Relaxed crystal structures

CdZn4O5 (Cc), relaxed in r2SCAN:
{"group": "Cc", "cell": {"a": 16.578, "b": 5.727, "c": 8.512, "beta": 141.36}, "sites": [["Cd", "4a", 0, 0.3307, 0], ["Zn", "4a", 0.2, 0.328, -0.0017], ["Zn", "4a", 0.3962, 0.3391, -0.0062], ["Zn", "4a", 0.6075, 0.3374, 0.0165], ["Zn", "4a", 0.8017, 0.3274, 0.0102], ["O", "4a", 0.1626, 0.3372, 0.4121], ["O", "4a", 0.3374, 0.3389, 0.3684], ["O", "4a", 0.5546, 0.3481, 0.3666], ["O", "4a", 0.7582, 0.3408, 0.3947], ["O", "4a", 0.9536, 0.3034, 0.3815]]}
